Tetragonal K2WF4Cl2 from first principles

K2WF4Cl2 was built from K2ReF4Cl2 (P4/mmm; itself a randomly generated crystal) by replacing Re by W.

PBE: plane-wave DFT (VASP), gave the structure
MACE-MPA-0: machine-learned potential, relaxed for itself

Computing times, on virtual CPUs of a shared server
Method | k-points | One run
PBE (VASP) | 8×8×3 | 3.7 min on 2 CPUs
r2SCAN (VASP) | 8×8×3 | 2.8 min on 6 CPUs
MACE-MPA-0 | n/a | under 1 s on 1 CPU
One run is the wall time to compute the 9-atom cell from scratch, at fixed geometry with those k-points, plus any analysis of its bands, orbitals and charges, which differs between methods.

A machine-learned potential finds that this structure, once disturbed, distorts and gains at least 59 meV per atom. The density of states is a broadened average over interpolated bands, and can be 20% or more from the value at the Fermi level itself.

The crystal is tetragonal, P4/mmm (No. 123), with a = 4.234 Å, c = 11.085 Å. Its sites are F 2g (0, 0, 0.3221), 2e (0, 1/2, 1/2); Cl 2f (0, 1/2, 0); K 2h (1/2, 1/2, 0.1899); W 1b (0, 0, 1/2).

Method | Formation energy (eV/atom) | Volume per atom (Å³) | Density of states at E_F (states/eV per atom)
PBE | −1.757 | 22.08 | 0.91
MACE-MPA-0 | n/a | 21.76 | n/a

It has no band gap in PBE, and the states at the Fermi level are mainly W d. Local-orbital LDA in the program SIESTA disagrees on the volume per atom, giving 18.41 Å³.

At 0 K, MACE-MPA-0 finds it unstable against strain.